Relaxed structures from a DFT study of interstitial H in amorphous In-Zn oxide (In:Zn = 2:1)

They can include metastable forms and reference structures, such as a clean host or a free molecule. Learned potentials proposed many of the starting structures, and made any amorphous part.

A periodic cell (In48O96Zn24), relaxed in r2SCAN:
168
Lattice="13.0295 0 0 0 13.0295 0 0 0 13.0295" pbc="T T T"
O 0.416 11.787 0.118
O 0.201 2.267 0.244
In 8.973 6.328 0.184
O 10.962 5.42 0.307
O 9.414 2.731 0.388
O 6.83 6.277 0.55
O 0.401 6.755 0.574
Zn 1.755 5.311 0.742
In 2.181 2.239 0.764
O 3.247 6.633 0.938
O 10.162 8.013 0.861
O 4.264 1.965 1.038
O 8.11 9.771 0.994
In 12.315 10.319 1.029
In 7.901 1.433 1.059
O 5.349 10.236 1.126
Zn 2.11 11.872 1.084
Zn 4.798 0.076 1.324
In 12.459 0.504 1.278
In 6.482 8.342 1.262
In 1.79 8.27 1.408
In 10.751 3.752 1.62
In 6.971 4.461 1.59
O 6.744 12.649 1.605
In 11.719 6.862 1.805
O 1.546 0.562 1.938
O 2.309 3.985 1.994
O 8.932 5.089 2.165
O 12.811 8.778 2.299
O 2.296 10.257 2.266
O 11.642 11.795 2.279
O 11.537 2 2.444
O 6.677 2.512 2.444
Zn 9.283 9.029 2.509
Zn 4.678 2.886 2.683
O 5.345 4.809 2.904
O 11.901 5.017 2.87
In 3.908 6.399 2.878
O 8.762 0.671 3.012
O 7.82 7.803 2.986
In 4.425 10.373 2.977
O 4.164 12.484 3.014
O 5.071 8.146 3.059
O 2.02 7.256 3.33
In 7.667 11.867 3.405
O 10.564 7.682 3.519
Zn 2.607 0.44 3.609
O 9.232 10.546 3.846
Zn 2.281 3.857 3.907
O 3.353 2.253 3.985
In 9.045 6.228 3.968
Zn 11.002 11.423 4.038
In 10.423 1.581 4.099
Zn 1.715 10.74 4.12
O 6.242 10.494 4.192
In 7.308 1.859 4.345
In 12.3 8.547 4.389
O 8.953 3.051 4.528
In 6.567 8.379 4.613
O 3.574 5.464 4.777
O 1.395 12.528 4.835
In 12.159 4.632 4.868
O 3.604 10.53 4.928
In 5.585 4.968 5.103
O 7.216 6.265 5.146
O 11.226 13.002 5.103
O 7.027 12.986 5.17
In 1.744 6.527 5.269
O 0.993 9.355 5.301
O 5.856 2.945 5.408
O 1.229 4.392 5.434
O 12.68 6.718 5.363
O 11.532 2.792 5.536
O 11.332 10.027 5.535
Zn 5.257 11.766 5.53
O 10.244 5.486 5.611
Zn 12.979 0.618 5.667
Zn 4.191 1.922 5.675
Zn 9.342 9.927 5.831
O 7.901 8.694 6.204
O 4.121 0.126 6.277
In 3.115 9.211 6.382
In 9.62 3.499 6.464
Zn 2.38 12.441 6.584
O 5.037 8.331 6.697
O 1.175 1.635 6.767
In 11.314 6.689 7.146
O 2.381 7.362 7.087
In 12.932 10.236 7.11
Zn 10.697 12.653 7.091
O 9.39 1.136 7.155
O 7.811 4.192 7.199
O 5.511 5.451 7.221
In 1.972 3.543 7.335
In 7.601 6.253 7.338
O 9.229 11.292 7.264
In 7.644 12.843 7.263
Zn 6.546 9.476 7.365
O 2.032 10.636 7.421
O 5.954 11.347 7.417
O 12.615 12.334 7.377
O 3.918 2.743 7.485
In 6.005 3.361 7.771
O 12.847 5.396 7.853
O 12.31 8.389 7.904
O 6.373 1.315 7.992
O 9.45 6.874 8.019
In 4.212 6.747 8.138
Zn 4.385 0.803 8.186
O 10.305 3.806 8.372
In 0.646 0.794 8.648
Zn 1.173 6.598 8.564
O 2.746 5.214 8.689
Zn 9.998 1.885 8.823
O 2.603 13.002 8.756
In 12.195 3.853 9.074
O 7.139 9.598 9.206
O 11.9 1.679 9.347
O 1.188 3.051 9.286
Zn 2.098 10.939 9.319
In 9.079 10.734 9.385
O 7.712 12.445 9.46
O 7.003 6.5 9.572
In 5.737 11.391 9.593
O 0.258 10.453 9.688
O 6.149 3.252 9.884
O 4.25 7.877 9.87
O 10.686 12.097 9.877
O 5.025 0.34 10.134
In 9.289 6.91 10.072
In 12.219 8.632 10.061
O 10.079 9.032 10.056
In 6.922 1.329 10.211
O 0.983 7.441 10.259
O 3.633 10.942 10.389
O 9.012 1.95 10.466
In 2.686 4.084 10.509
O 11.352 6.73 10.555
In 6.349 8.311 10.654
O 0.869 0.276 10.784
Zn 2.607 8.159 10.881
In 3.085 0.15 10.976
In 6.697 4.846 11.037
O 11.654 3.793 11.134
In 12.409 11.722 11.156
In 9.518 0.074 11.341
In 12.566 1.88 11.397
O 8.767 5.158 11.39
O 4.504 4.87 11.521
O 6.041 10.52 11.474
O 3.116 2.272 11.644
Zn 9.687 3.452 11.579
O 8.262 7.836 11.729
O 8.871 11.144 11.741
O 1.377 4.768 11.942
In 12.533 5.685 11.866
O 11.722 9.84 12.135
O 7.55 0.466 12.227
O 11.348 0.355 12.341
In 9.646 9.328 12.279
Zn 4.825 2.938 12.412
In 4.15 10.201 12.393
O 5.284 8.155 12.451
Zn 4.517 6.442 12.555
O 2.392 9.085 12.557
O 6.628 3.458 12.771
O 3.602 12.302 12.901
In 7.158 11.378 12.992

A periodic cell (HIn48O96Zn24, charge +1), relaxed in r2SCAN:
169
Lattice="13.0295 0 0 0 13.0295 0 0 0 13.0295" pbc="T T T"
In 7.185 11.396 0.003
O 0.356 11.682 0.133
In 9.005 6.269 0.236
O 0.026 2.382 0.329
O 11.044 5.378 0.31
O 9.593 2.671 0.421
O 6.709 6.239 0.523
O 0.431 6.762 0.585
In 2.108 2.296 0.703
Zn 1.796 5.337 0.756
O 10.202 8 0.875
O 4.214 1.964 1.05
O 3.283 6.636 0.977
O 8.116 9.772 1.016
In 12.236 10.184 1.012
Zn 2.068 11.788 1.001
In 7.938 1.497 1.063
Zn 4.811 0.096 1.189
O 5.321 10.234 1.181
In 12.429 0.355 1.279
In 6.497 8.343 1.266
In 11.295 3.522 1.361
In 1.801 8.264 1.444
In 6.953 4.467 1.63
O 6.687 12.67 1.639
O 1.541 0.543 1.795
In 11.74 6.782 1.834
O 2.288 3.97 2.006
O 8.862 5.173 2.131
O 12.831 8.729 2.333
O 2.313 10.289 2.294
O 11.594 11.664 2.278
O 11.677 1.838 2.536
O 6.657 2.504 2.466
Zn 9.301 9.002 2.521
Zn 4.649 2.897 2.678
O 12.035 4.899 2.822
O 5.321 4.795 2.94
In 3.907 6.393 2.928
O 8.745 0.662 2.998
O 7.811 7.813 2.99
In 4.399 10.257 3.015
O 4.099 12.572 3.002
O 5.079 8.127 3.103
O 2.05 7.288 3.388
In 7.666 11.858 3.419
O 10.575 7.619 3.523
Zn 2.37 0.576 3.552
H 4.742 12.916 3.636
Zn 2.28 3.857 3.924
O 9.199 10.511 3.876
O 3.333 2.223 3.993
In 9.033 6.186 3.963
In 10.39 1.564 4.075
Zn 1.66 10.777 4.13
Zn 10.983 11.388 4.065
O 6.198 10.511 4.217
In 7.299 1.865 4.362
In 12.29 8.524 4.414
O 8.952 3.037 4.547
In 6.591 8.379 4.629
In 12.152 4.573 4.846
O 3.555 5.427 4.813
O 1.29 12.582 4.768
O 3.569 10.562 4.917
In 5.582 4.962 5.137
O 11.154 12.976 5.116
O 7.217 6.259 5.158
O 6.974 12.987 5.164
In 1.731 6.49 5.306
O 0.968 9.384 5.316
O 5.834 2.935 5.423
O 12.673 6.68 5.356
O 11.569 2.708 5.536
O 1.217 4.349 5.459
O 10.261 5.427 5.596
O 11.306 9.991 5.567
Zn 12.866 0.73 5.683
Zn 4.181 1.915 5.699
Zn 5.237 11.661 5.667
Zn 9.322 9.912 5.869
O 4.093 0.099 6.26
O 7.868 8.69 6.25
In 3.044 9.234 6.379
In 9.618 3.46 6.479
Zn 2.283 12.554 6.532
O 4.972 8.366 6.723
O 1.223 1.559 6.777
In 11.321 6.652 7.149
O 2.345 7.373 7.111
In 12.907 10.247 7.145
Zn 10.669 12.644 7.101
O 9.366 1.138 7.18
O 7.798 4.167 7.196
O 5.51 5.463 7.249
O 9.2 11.289 7.285
In 7.629 12.845 7.282
In 1.969 3.523 7.357
In 7.606 6.228 7.355
Zn 6.505 9.44 7.423
O 2.009 10.719 7.391
O 12.588 12.351 7.393
O 3.913 2.729 7.503
O 5.959 11.336 7.476
In 5.995 3.353 7.797
O 12.86 5.378 7.868
O 12.331 8.36 7.916
O 6.342 1.297 8.011
O 9.458 6.84 8.023
In 4.188 6.764 8.144
Zn 4.372 0.779 8.199
O 10.312 3.789 8.374
Zn 1.159 6.599 8.598
In 0.637 0.778 8.684
O 2.745 5.213 8.713
Zn 9.991 1.877 8.849
O 2.606 13.025 8.825
In 12.196 3.848 9.095
O 1.192 3.034 9.295
O 7.108 9.585 9.253
Zn 2.126 10.938 9.298
O 11.894 1.668 9.367
In 9.063 10.722 9.404
O 7.712 12.444 9.488
O 7.029 6.474 9.606
O 0.275 10.428 9.673
In 5.739 11.389 9.652
O 6.157 3.242 9.908
O 4.234 7.847 9.906
O 10.686 12.074 9.889
In 9.275 6.879 10.088
In 12.196 8.613 10.065
O 10.039 9 10.053
O 5.034 0.341 10.187
In 6.928 1.322 10.239
O 0.954 7.37 10.343
O 3.639 10.929 10.404
O 9.017 1.939 10.497
In 2.701 4.086 10.527
O 11.337 6.705 10.541
In 6.34 8.272 10.68
O 0.853 0.279 10.852
Zn 2.6 8.098 10.947
In 3.083 0.148 10.99
O 11.677 3.796 11.149
In 6.717 4.815 11.082
In 12.407 11.681 11.15
In 9.526 0.056 11.357
In 12.537 1.867 11.419
O 8.778 5.128 11.441
O 6.055 10.538 11.533
Zn 9.707 3.434 11.622
O 4.528 4.823 11.596
O 3.071 2.263 11.683
In 12.594 5.736 11.838
O 8.254 7.78 11.787
O 8.883 11.126 11.763
O 1.391 4.709 11.989
O 11.711 9.777 12.087
O 7.583 0.461 12.277
In 9.622 9.289 12.279
O 11.365 0.311 12.357
In 4.165 10.165 12.405
Zn 4.83 2.941 12.459
O 5.273 8.17 12.471
O 2.381 9.089 12.594
Zn 4.667 6.379 12.693
O 6.681 3.382 12.822
O 3.594 12.273 12.91

A periodic cell (HIn48O96Zn24, charge +1), relaxed in HSE06:
169
Lattice="13.0295 0 0 0 13.0295 0 0 0 13.0295" pbc="T T T"
In 7.204 11.399 0.006
O 0.356 11.687 0.133
In 8.992 6.271 0.234
O 0.037 2.38 0.316
O 11.036 5.363 0.315
O 9.591 2.68 0.44
O 6.707 6.27 0.554
O 0.419 6.756 0.594
In 2.11 2.279 0.713
Zn 1.796 5.335 0.744
O 10.183 7.981 0.864
O 4.216 1.963 1.044
O 3.291 6.622 0.987
O 8.105 9.756 0.996
In 12.249 10.195 1.012
Zn 2.069 11.779 1.002
In 7.973 1.481 1.095
Zn 4.814 0.089 1.186
O 5.302 10.203 1.196
In 12.432 0.357 1.272
In 6.494 8.351 1.261
In 11.303 3.519 1.361
In 1.799 8.248 1.444
In 6.949 4.477 1.624
O 6.697 12.65 1.643
O 1.536 0.54 1.797
In 11.725 6.78 1.821
O 2.261 3.953 1.992
O 8.836 5.197 2.135
O 12.828 8.733 2.321
O 2.32 10.273 2.296
O 11.604 11.671 2.262
O 11.664 1.831 2.516
O 6.681 2.505 2.457
Zn 9.291 9.006 2.509
Zn 4.665 2.891 2.673
O 12.014 4.903 2.82
O 5.328 4.793 2.938
In 3.923 6.401 2.929
O 8.753 0.662 3.008
O 7.813 7.825 3.001
In 4.399 10.238 3.026
O 4.104 12.554 2.998
O 5.092 8.121 3.131
O 2.062 7.277 3.383
In 7.654 11.873 3.433
Zn 2.385 0.566 3.548
O 10.581 7.615 3.508
H 4.75 12.892 3.625
Zn 2.293 3.854 3.919
O 9.184 10.532 3.859
O 3.342 2.22 3.989
In 9.026 6.207 3.958
Zn 10.964 11.407 4.042
In 10.407 1.584 4.077
Zn 1.68 10.749 4.136
O 6.192 10.521 4.217
In 7.308 1.87 4.357
In 12.289 8.515 4.398
O 8.956 3.018 4.561
In 6.613 8.395 4.622
In 12.146 4.603 4.839
O 3.566 5.426 4.795
O 1.322 12.561 4.773
O 3.577 10.521 4.93
In 5.587 4.968 5.137
O 11.162 12.992 5.104
O 7.218 6.266 5.171
O 6.985 13.003 5.166
In 1.735 6.481 5.29
O 0.955 9.371 5.314
O 5.845 2.946 5.402
O 12.68 6.684 5.355
O 11.549 2.76 5.518
O 1.223 4.353 5.465
O 11.306 9.995 5.521
O 10.252 5.458 5.591
Zn 12.899 0.654 5.685
Zn 4.208 1.903 5.688
Zn 5.243 11.648 5.682
Zn 9.32 9.934 5.861
O 7.853 8.726 6.241
O 4.1 0.092 6.261
In 3.04 9.221 6.403
In 9.63 3.476 6.47
Zn 2.303 12.529 6.548
O 1.21 1.547 6.789
O 4.947 8.373 6.788
In 11.307 6.671 7.148
O 2.349 7.349 7.086
In 12.897 10.241 7.099
Zn 10.66 12.643 7.085
O 9.362 1.124 7.191
O 7.8 4.149 7.186
In 1.983 3.495 7.346
O 5.514 5.453 7.25
O 9.196 11.288 7.301
In 7.631 12.845 7.291
In 7.609 6.19 7.368
Zn 6.501 9.443 7.443
O 1.992 10.694 7.399
O 12.585 12.33 7.388
O 3.924 2.726 7.485
O 5.967 11.348 7.495
In 6.004 3.341 7.791
O 12.811 5.409 7.901
O 12.256 8.41 7.895
O 6.348 1.295 8.01
O 9.448 6.815 8.037
In 4.187 6.752 8.142
Zn 4.377 0.776 8.198
O 10.323 3.765 8.358
Zn 1.176 6.566 8.593
In 0.633 0.77 8.686
O 2.751 5.194 8.702
O 2.597 13.023 8.829
Zn 9.994 1.872 8.854
In 12.195 3.836 9.084
O 1.191 3.05 9.27
O 7.091 9.595 9.283
Zn 2.108 10.941 9.307
O 11.909 1.665 9.371
In 9.063 10.736 9.419
O 7.704 12.443 9.498
O 7.033 6.461 9.608
O 0.268 10.435 9.719
In 5.739 11.393 9.671
O 6.191 3.234 9.893
O 4.237 7.814 9.906
O 10.677 12.08 9.918
In 12.193 8.627 10.045
In 9.282 6.889 10.095
O 10.036 9.017 10.051
O 5.034 0.349 10.186
In 6.936 1.314 10.232
O 0.956 7.421 10.286
O 3.638 10.931 10.405
O 9.019 1.925 10.505
In 2.683 4.094 10.525
O 11.331 6.751 10.592
In 6.335 8.249 10.665
O 0.852 0.281 10.848
Zn 2.595 8.106 10.941
In 3.086 0.148 10.988
O 11.682 3.79 11.135
In 6.719 4.805 11.065
In 12.398 11.685 11.163
In 9.53 0.057 11.377
In 12.537 1.862 11.417
O 8.77 5.134 11.447
Zn 9.698 3.433 11.633
O 4.522 4.833 11.571
O 6.043 10.587 11.559
O 3.048 2.272 11.686
In 12.565 5.728 11.849
O 8.26 7.777 11.771
O 8.891 11.13 11.779
O 1.381 4.764 11.955
O 11.687 9.799 12.114
O 7.609 0.473 12.307
In 9.619 9.284 12.272
O 11.369 0.323 12.361
O 5.29 8.177 12.449
In 4.174 10.165 12.409
Zn 4.812 2.969 12.461
O 2.409 9.073 12.612
Zn 4.681 6.383 12.698
O 6.658 3.44 12.816
O 3.589 12.272 12.904

A periodic cell (In48O96Zn24), relaxed in HSE06:
168
Lattice="13.0295 0 0 0 13.0295 0 0 0 13.0295" pbc="T T T"
O 0.416 11.793 0.125
O 0.233 2.239 0.214
In 8.976 6.339 0.168
O 10.937 5.412 0.322
O 9.367 2.763 0.42
O 6.899 6.31 0.609
O 0.381 6.747 0.588
Zn 1.74 5.303 0.741
In 2.189 2.221 0.772
O 3.241 6.617 0.945
O 10.154 8.007 0.856
O 4.267 1.966 1.026
O 8.097 9.747 0.981
In 12.323 10.337 1.04
In 7.929 1.401 1.096
O 5.335 10.206 1.132
Zn 2.113 11.87 1.092
Zn 4.801 0.069 1.31
In 12.462 0.518 1.27
In 6.484 8.336 1.265
In 1.786 8.255 1.408
In 6.992 4.467 1.589
O 6.752 12.624 1.611
In 10.7 3.774 1.658
In 11.704 6.867 1.803
O 1.539 0.565 1.943
O 2.287 3.964 1.983
O 8.931 5.082 2.217
O 12.809 8.786 2.292
O 2.3 10.235 2.26
O 11.648 11.817 2.266
O 11.507 2.01 2.415
O 6.699 2.509 2.436
Zn 9.275 9.034 2.503
Zn 4.698 2.888 2.67
O 5.364 4.811 2.898
O 11.891 5.028 2.872
In 3.932 6.404 2.871
O 8.767 0.664 3.022
O 7.831 7.816 3.02
In 4.427 10.362 2.978
O 4.134 12.455 2.976
O 5.093 8.136 3.074
O 2.044 7.25 3.327
In 7.656 11.877 3.421
O 10.574 7.682 3.515
Zn 2.612 0.44 3.604
O 9.221 10.568 3.829
Zn 2.3 3.849 3.904
O 3.374 2.247 3.979
In 9.041 6.253 3.981
Zn 10.989 11.446 4.016
In 10.441 1.594 4.095
Zn 1.739 10.717 4.119
O 6.236 10.503 4.191
In 7.317 1.861 4.343
In 12.303 8.54 4.378
O 8.962 3.018 4.55
In 6.585 8.395 4.615
O 3.59 5.456 4.752
O 1.419 12.511 4.838
In 12.16 4.659 4.862
O 3.615 10.489 4.932
In 5.594 4.973 5.103
O 11.233 13.021 5.093
O 7.215 6.274 5.175
In 1.756 6.511 5.248
O 7.037 12.999 5.177
O 0.98 9.351 5.294
O 5.871 2.955 5.392
O 1.239 4.392 5.439
O 12.694 6.721 5.362
O 11.526 2.833 5.512
O 11.335 10.037 5.489
O 10.244 5.508 5.611
Zn 5.267 11.745 5.553
Zn 13.003 0.574 5.667
Zn 4.225 1.909 5.665
Zn 9.344 9.952 5.822
O 7.891 8.735 6.195
O 4.127 0.115 6.273
In 3.116 9.2 6.4
In 9.633 3.506 6.459
Zn 2.394 12.421 6.591
O 1.16 1.628 6.782
O 5.019 8.338 6.754
In 11.301 6.705 7.141
O 2.394 7.34 7.052
In 12.927 10.235 7.057
Zn 10.692 12.653 7.074
O 9.388 1.122 7.172
O 7.814 4.168 7.194
O 5.512 5.435 7.227
In 1.989 3.514 7.328
O 9.228 11.293 7.279
In 7.648 12.843 7.276
In 7.6 6.207 7.362
Zn 6.547 9.474 7.389
O 2.018 10.615 7.42
O 5.965 11.355 7.441
O 12.614 12.316 7.373
O 3.93 2.733 7.469
In 6.013 3.345 7.77
O 12.796 5.426 7.887
O 12.229 8.444 7.87
O 6.378 1.308 7.996
O 9.441 6.845 8.032
In 4.213 6.736 8.137
Zn 4.39 0.793 8.182
O 10.317 3.779 8.358
Zn 1.192 6.564 8.544
In 0.64 0.783 8.648
O 2.749 5.197 8.67
Zn 9.998 1.878 8.836
O 2.595 12.998 8.757
In 12.192 3.845 9.069
O 7.132 9.606 9.234
O 11.913 1.677 9.35
O 1.183 3.069 9.264
Zn 2.079 10.954 9.318
In 9.083 10.745 9.396
O 7.707 12.442 9.472
O 7 6.491 9.573
In 5.741 11.389 9.612
O 0.255 10.461 9.738
O 6.185 3.242 9.876
O 4.259 7.841 9.876
O 10.677 12.098 9.911
In 12.217 8.646 10.023
O 5.025 0.334 10.135
In 9.306 6.919 10.076
O 10.086 9.048 10.053
In 6.928 1.318 10.211
O 0.995 7.513 10.169
O 3.631 10.927 10.384
O 9.011 1.931 10.482
In 2.658 4.09 10.505
O 11.356 6.773 10.608
In 6.354 8.298 10.651
O 0.868 0.272 10.774
Zn 2.597 8.203 10.846
In 3.086 0.152 10.973
In 6.694 4.847 11.016
O 11.651 3.784 11.128
In 12.402 11.723 11.176
In 9.515 0.067 11.362
In 12.56 1.868 11.39
O 8.763 5.166 11.382
O 4.479 4.886 11.474
O 6.032 10.536 11.493
O 3.103 2.28 11.632
Zn 9.667 3.448 11.596
O 8.278 7.839 11.704
O 8.869 11.142 11.76
O 1.361 4.822 11.914
In 12.494 5.665 11.889
O 11.696 9.875 12.173
O 11.343 0.37 12.347
O 7.564 0.471 12.257
In 9.649 9.326 12.272
Zn 4.803 2.974 12.405
O 5.31 8.133 12.442
In 4.155 10.2 12.395
Zn 4.444 6.466 12.502
O 2.428 9.057 12.568
O 6.586 3.545 12.763
O 3.594 12.296 12.886
In 7.165 11.364 13

A periodic cell (In48O96Zn24), relaxed in r2SCAN:
168
Lattice="13.0295 0 0 0 13.0295 0 0 0 13.0295" pbc="T T T"
O 0.41 11.726 0.134
In 8.989 6.284 0.221
O 0.031 2.409 0.321
O 11.037 5.387 0.291
O 9.588 2.684 0.401
O 6.705 6.259 0.513
O 0.425 6.78 0.56
In 2.116 2.302 0.729
Zn 1.788 5.352 0.737
O 10.183 7.991 0.858
O 4.222 1.989 1.046
O 3.283 6.641 0.961
O 8.124 9.779 0.991
In 12.306 10.229 1.011
In 7.943 1.499 1.052
O 5.352 10.248 1.139
Zn 2.128 11.854 1.066
Zn 4.801 0.105 1.312
In 12.455 0.389 1.29
In 11.287 3.542 1.348
In 6.48 8.364 1.258
In 1.808 8.272 1.424
In 6.943 4.481 1.617
O 6.742 12.683 1.606
O 1.535 0.586 1.838
In 11.731 6.803 1.81
O 2.26 3.996 1.996
O 8.852 5.189 2.12
O 12.816 8.731 2.315
O 2.283 10.258 2.27
O 11.621 11.693 2.273
O 11.659 1.868 2.528
O 6.666 2.518 2.45
Zn 9.29 9.021 2.507
Zn 4.662 2.882 2.693
O 12.021 4.928 2.807
O 5.314 4.806 2.929
In 3.905 6.417 2.918
O 8.757 0.687 3.003
O 7.797 7.835 2.98
In 4.412 10.392 2.981
O 4.106 12.495 2.971
O 5.057 8.167 3.074
O 2.019 7.263 3.356
In 7.656 11.881 3.401
O 10.562 7.642 3.508
Zn 2.561 0.47 3.552
Zn 2.261 3.863 3.908
In 9.014 6.217 3.947
O 9.205 10.539 3.855
O 3.327 2.254 3.989
Zn 10.978 11.417 4.046
In 10.392 1.603 4.088
Zn 1.689 10.757 4.114
O 6.222 10.52 4.203
In 7.29 1.865 4.347
In 12.283 8.541 4.39
O 8.927 3.06 4.546
In 6.557 8.402 4.612
In 12.141 4.615 4.832
O 3.557 5.461 4.808
O 1.343 12.564 4.771
O 3.578 10.556 4.925
In 5.574 4.971 5.122
O 7.199 6.276 5.142
O 11.184 13.004 5.098
O 7.015 12.995 5.173
In 1.725 6.516 5.29
O 0.969 9.374 5.304
O 5.838 2.946 5.418
O 1.21 4.378 5.446
O 12.664 6.705 5.353
O 11.532 2.776 5.536
O 11.307 10.011 5.544
Zn 12.931 0.66 5.65
O 10.241 5.474 5.586
Zn 5.239 11.77 5.553
Zn 4.178 1.921 5.678
Zn 9.317 9.928 5.843
O 7.872 8.694 6.222
O 4.095 0.13 6.294
In 3.077 9.236 6.378
In 9.61 3.503 6.469
Zn 2.322 12.503 6.529
O 4.997 8.355 6.707
O 1.197 1.588 6.766
In 11.311 6.679 7.142
O 2.35 7.383 7.101
In 12.913 10.246 7.112
Zn 10.678 12.659 7.078
O 9.376 1.144 7.164
O 7.8 4.205 7.2
O 5.506 5.467 7.236
In 1.967 3.532 7.335
In 7.595 6.267 7.336
O 9.215 11.295 7.274
In 7.633 12.85 7.269
Zn 6.514 9.481 7.381
O 2.01 10.696 7.399
O 5.946 11.359 7.429
O 12.596 12.345 7.377
O 3.913 2.747 7.494
In 6 3.366 7.781
O 12.848 5.404 7.861
O 12.319 8.385 7.91
O 6.36 1.318 8.002
O 9.45 6.867 8.017
In 4.191 6.765 8.132
Zn 4.373 0.802 8.199
O 10.307 3.808 8.37
Zn 1.161 6.608 8.586
In 0.637 0.789 8.665
O 2.741 5.223 8.7
Zn 9.995 1.889 8.826
O 2.595 13.026 8.818
In 12.197 3.856 9.074
O 7.12 9.599 9.218
O 1.192 3.05 9.279
Zn 2.117 10.95 9.302
O 11.896 1.681 9.355
In 9.069 10.742 9.398
O 7.71 12.452 9.467
O 7.02 6.496 9.59
In 5.732 11.402 9.61
O 0.276 10.448 9.692
O 6.158 3.256 9.894
O 4.234 7.867 9.878
O 10.693 12.093 9.892
In 9.272 6.905 10.079
In 12.201 8.638 10.062
O 10.05 9.026 10.055
O 5.029 0.358 10.157
In 6.931 1.333 10.224
O 0.957 7.395 10.32
O 3.647 10.936 10.381
O 9.024 1.954 10.476
In 2.7 4.093 10.514
O 11.336 6.729 10.531
In 6.34 8.304 10.66
O 0.853 0.305 10.838
Zn 2.609 8.117 10.923
In 3.086 0.161 10.992
O 11.677 3.81 11.13
In 6.71 4.834 11.063
In 12.418 11.707 11.162
In 9.534 0.077 11.356
In 12.544 1.886 11.413
O 8.773 5.147 11.423
O 6.055 10.546 11.491
Zn 9.704 3.452 11.602
O 4.524 4.84 11.576
O 3.069 2.281 11.679
O 8.88 11.145 11.748
In 12.588 5.749 11.823
O 8.253 7.805 11.765
O 1.388 4.739 11.962
O 11.715 9.809 12.106
O 7.583 0.484 12.245
In 9.626 9.313 12.285
O 11.374 0.33 12.36
O 5.268 8.184 12.445
In 4.161 10.197 12.389
Zn 4.827 2.952 12.456
O 2.39 9.095 12.569
Zn 4.663 6.397 12.673
O 6.677 3.41 12.803
O 3.611 12.3 12.892
In 7.17 11.403 13.007
